Relaxed surfaces of Sc2BeC2 (I4/mmm)

Miller indices refer to the conventional cell with roughly a = 3.3 Å, c = 11.3 Å. A slab's termination, or an adsorbate's site, needn't be the most stable one. Unless it was free, the lattice is the bulk crystal's, which may come from another functional.

A (110) slab (6 Be, 12 C and 12 Sc atoms), relaxed in r2SCAN:
30
Lattice="4.7033 0 0 -2.3517 5.7393 0 0 0 26.6583" pbc="T T F"
Be 0 0 7.334
C 0 1.664 7.468
Sc 2.352 1.867 7.524
Sc 0 3.872 7.524
C 2.352 4.075 7.468
Be 2.352 0 9.793
C 2.352 1.661 9.792
Sc 0 1.79 9.815
Sc 2.352 3.949 9.815
C 0 4.078 9.792
Be 0 0 12.16
C 0 1.658 12.153
Sc 2.352 1.81 12.152
Sc 0 3.929 12.152
C 2.352 4.082 12.153
Be 2.352 0 14.499
C 2.352 1.658 14.506
Sc 0 1.81 14.506
Sc 2.352 3.929 14.506
C 0 4.082 14.506
Sc 2.352 1.79 16.843
Sc 0 3.949 16.843
Be 0 0 16.866
C 0 1.661 16.867
C 2.352 4.078 16.867
Sc 0 1.867 19.135
Sc 2.352 3.872 19.135
C 2.352 1.664 19.19
C 0 4.075 19.19
Be 2.352 0 19.324
